Relaxed structures from a DFT study of Al(CH3)Cl adsorbed on Co(0001)

They can include metastable forms and reference structures, such as a clean host or a free molecule. Learned potentials proposed many of the starting structures, and made any amorphous part.

A slab (AlCClCo64H3, net moment 103.3 μB), relaxed in rev-vdW-DF2 with the first 32 atoms held:
70
Lattice="9.913 0 0 -4.9565 8.5849 0 0 0 22.5" pbc="T T F"
Co 0 1.431 6
Co 2.478 1.431 6
Co 4.957 1.431 6
Co 7.435 1.431 6
Co -1.239 3.577 6
Co 1.239 3.577 6
Co 3.717 3.577 6
Co 6.196 3.577 6
Co -2.478 5.723 6
Co 0 5.723 6
Co 2.478 5.723 6
Co 4.957 5.723 6
Co -3.717 7.87 6
Co -1.239 7.87 6
Co 1.239 7.87 6
Co 3.717 7.87 6
Co 1.239 0.715 8.001
Co 3.717 0.715 8.001
Co 6.196 0.715 8.001
Co 8.674 0.715 8.001
Co 0 2.862 8.001
Co 2.478 2.862 8.001
Co 4.957 2.862 8.001
Co 7.435 2.862 8.001
Co -1.239 5.008 8.001
Co 1.239 5.008 8.001
Co 3.717 5.008 8.001
Co 6.196 5.008 8.001
Co -2.478 7.154 8.001
Co 0 7.154 8.001
Co 2.478 7.154 8.001
Co 4.957 7.154 8.001
Co 0.003 1.435 10.022
Co 7.439 1.426 10.04
Co 1.237 3.573 10.022
Co 3.729 3.578 10.025
Co 6.205 3.57 10.042
Co -2.468 5.718 10.042
Co 0.006 5.722 10.04
Co 2.485 5.718 10.041
Co 4.963 5.72 10.041
Co -3.712 7.859 10.025
Co 1.247 7.865 10.04
Co 3.725 7.866 10.041
Co 2.498 1.42 10.053
Co 4.954 1.423 10.053
Co -1.231 3.572 10.051
Co -1.233 7.876 10.053
Co 1.214 0.696 11.958
Co 6.218 0.716 11.972
Co 8.692 0.715 11.982
Co 0.028 2.846 12
Co 2.483 2.893 11.958
Co 4.954 2.876 11.976
Co 7.447 2.86 11.984
Co -1.231 4.998 11.984
Co 1.248 4.992 11.982
Co 3.719 5.003 11.986
Co 6.2 5.005 11.983
Co -2.492 7.149 11.976
Co 0.01 7.135 11.972
Co 2.49 7.147 11.978
Co 4.961 7.156 11.986
Co 3.727 0.71 12.075
Al 2.06 1.672 14.03
Cl 4.014 0.541 14.461
H 0.313 2.687 15.602
C 1.255 2.139 15.749
H 1.047 1.229 16.332
H 1.942 2.769 16.334

A slab (AlCClCo64H3, net moment 103.3 μB), relaxed in rev-vdW-DF2 with the first 32 atoms held:
70
Lattice="9.913 0 0 -4.9565 8.5849 0 0 0 22.5" pbc="T T F"
Co 0 1.431 6
Co 2.478 1.431 6
Co 4.957 1.431 6
Co 7.435 1.431 6
Co -1.239 3.577 6
Co 1.239 3.577 6
Co 3.717 3.577 6
Co 6.196 3.577 6
Co -2.478 5.723 6
Co 0 5.723 6
Co 2.478 5.723 6
Co 4.957 5.723 6
Co -3.717 7.87 6
Co -1.239 7.87 6
Co 1.239 7.87 6
Co 3.717 7.87 6
Co 1.239 0.715 8.001
Co 3.717 0.715 8.001
Co 6.196 0.715 8.001
Co 8.674 0.715 8.001
Co 0 2.862 8.001
Co 2.478 2.862 8.001
Co 4.957 2.862 8.001
Co 7.435 2.862 8.001
Co -1.239 5.008 8.001
Co 1.239 5.008 8.001
Co 3.717 5.008 8.001
Co 6.196 5.008 8.001
Co -2.478 7.154 8.001
Co 0 7.154 8.001
Co 2.478 7.154 8.001
Co 4.957 7.154 8.001
Co 0.013 1.425 10.047
Co 4.957 1.424 10.044
Co 7.442 1.429 10.035
Co -1.231 3.574 10.038
Co 1.255 3.561 10.037
Co 3.712 3.561 10.037
Co 6.201 3.576 10.036
Co -2.473 5.721 10.034
Co -0.002 5.726 10.018
Co 2.484 5.723 10.035
Co 4.969 5.726 10.019
Co 1.239 7.868 10.027
Co 3.73 7.869 10.028
Co 2.485 1.428 10.082
Co -3.713 7.876 10.054
Co -1.23 7.874 10.054
Co 1.202 0.699 12.039
Co 3.764 0.694 12.038
Co 6.209 0.703 11.973
Co 8.669 0.705 11.974
Co -0.021 2.88 11.972
Co 4.983 2.88 11.966
Co 7.438 2.857 11.975
Co -1.229 5.009 11.977
Co 1.213 5.003 11.953
Co 3.746 5.006 11.959
Co 6.189 5.01 11.976
Co -2.473 7.121 11.97
Co 0.029 7.135 11.993
Co 4.938 7.137 11.991
Co 2.484 7.173 11.978
Co 2.479 2.926 12.076
Cl 2.492 1.379 13.856
Al 2.46 5.657 13.901
C 2.468 5.604 15.853
H 2.779 4.61 16.207
H 1.463 5.815 16.251
H 3.166 6.351 16.26

A slab (AlCClCo64H3, net moment 103.3 μB), relaxed in rev-vdW-DF2 with the first 32 atoms held:
70
Lattice="9.913 0 0 -4.9565 8.5849 0 0 0 22.5" pbc="T T F"
Co 0 1.431 6
Co 2.478 1.431 6
Co 4.957 1.431 6
Co 7.435 1.431 6
Co -1.239 3.577 6
Co 1.239 3.577 6
Co 3.717 3.577 6
Co 6.196 3.577 6
Co -2.478 5.723 6
Co 0 5.723 6
Co 2.478 5.723 6
Co 4.957 5.723 6
Co -3.717 7.87 6
Co -1.239 7.87 6
Co 1.239 7.87 6
Co 3.717 7.87 6
Co 1.239 0.715 8.001
Co 3.717 0.715 8.001
Co 6.196 0.715 8.001
Co 8.674 0.715 8.001
Co 0 2.862 8.001
Co 2.478 2.862 8.001
Co 4.957 2.862 8.001
Co 7.435 2.862 8.001
Co -1.239 5.008 8.001
Co 1.239 5.008 8.001
Co 3.717 5.008 8.001
Co 6.196 5.008 8.001
Co -2.478 7.154 8.001
Co 0 7.154 8.001
Co 2.478 7.154 8.001
Co 4.957 7.154 8.001
Co 0.002 1.432 10.023
Co 2.493 1.423 10.033
Co 7.433 1.42 10.044
Co -1.235 3.575 10.03
Co 1.239 3.575 10.023
Co 3.727 3.576 10.023
Co 6.204 3.571 10.036
Co -2.469 5.719 10.036
Co 0.009 5.73 10.044
Co 2.482 5.719 10.035
Co 4.961 5.721 10.04
Co -3.711 7.862 10.023
Co 3.723 7.869 10.036
Co 4.962 1.419 10.065
Co -1.226 7.871 10.065
Co 1.24 7.869 10.061
Co 1.228 0.691 11.957
Co 6.223 0.729 12.028
Co 8.703 0.722 11.987
Co -0.005 2.864 11.987
Co 2.494 2.884 11.957
Co 4.952 2.892 11.97
Co 7.448 2.866 11.975
Co -1.236 4.995 11.975
Co 1.248 4.979 11.987
Co 3.719 5.003 11.981
Co 6.2 5.005 11.979
Co -2.507 7.143 11.97
Co 0.002 7.124 12.028
Co 2.511 7.135 11.965
Co 4.962 7.155 11.981
Co 3.676 0.739 12.062
Al 1.329 2.095 13.912
Cl 0.04 8.562 13.857
C 1.379 2.067 15.865
H 1.559 1.044 16.229
H 2.187 2.714 16.239
H 0.427 2.422 16.285

A slab (AlCClCo64H3, net moment 103.4 μB), relaxed in rev-vdW-DF2 with the first 32 atoms held:
70
Lattice="9.913 0 0 -4.9565 8.5849 0 0 0 22.5" pbc="T T F"
Co 0 1.431 6
Co 2.478 1.431 6
Co 4.957 1.431 6
Co 7.435 1.431 6
Co -1.239 3.577 6
Co 1.239 3.577 6
Co 3.717 3.577 6
Co 6.196 3.577 6
Co -2.478 5.723 6
Co 0 5.723 6
Co 2.478 5.723 6
Co 4.957 5.723 6
Co -3.717 7.87 6
Co -1.239 7.87 6
Co 1.239 7.87 6
Co 3.717 7.87 6
Co 1.239 0.715 8.001
Co 3.717 0.715 8.001
Co 6.196 0.715 8.001
Co 8.674 0.715 8.001
Co 0 2.862 8.001
Co 2.478 2.862 8.001
Co 4.957 2.862 8.001
Co 7.435 2.862 8.001
Co -1.239 5.008 8.001
Co 1.239 5.008 8.001
Co 3.717 5.008 8.001
Co 6.196 5.008 8.001
Co -2.478 7.154 8.001
Co 0 7.154 8.001
Co 2.478 7.154 8.001
Co 4.957 7.154 8.001
Co 0.007 1.427 10.024
Co 2.493 1.426 10.025
Co 4.964 1.425 10.042
Co 7.435 1.425 10.025
Co -1.231 3.572 10.04
Co 1.246 3.572 10.041
Co 3.725 3.575 10.043
Co 6.204 3.574 10.043
Co -2.467 5.717 10.038
Co 0.008 5.719 10.04
Co 2.483 5.718 10.04
Co -3.722 7.858 10.049
Co -1.231 7.865 10.041
Co 1.249 7.865 10.042
Co 4.965 5.727 10.053
Co 3.738 7.858 10.051
Co 1.259 0.735 11.962
Co 3.715 0.713 11.984
Co 6.207 0.713 11.986
Co 8.661 0.734 11.961
Co 0.005 2.838 11.998
Co 2.476 2.847 11.984
Co 7.446 2.846 11.985
Co 4.961 2.85 11.981
Co -1.227 4.996 11.979
Co 1.238 4.997 11.979
Co 3.71 4.991 11.976
Co 6.214 4.99 11.978
Co -2.459 7.162 11.976
Co 0.006 7.15 11.98
Co 2.47 7.162 11.981
Co 4.961 7.138 12.065
Al -0.008 0.334 14.03
Cl 4.987 6.651 14.437
H -0.032 2.322 15.642
C -0.014 1.23 15.767
H 9.016 0.926 16.349
H 0.884 0.954 16.341
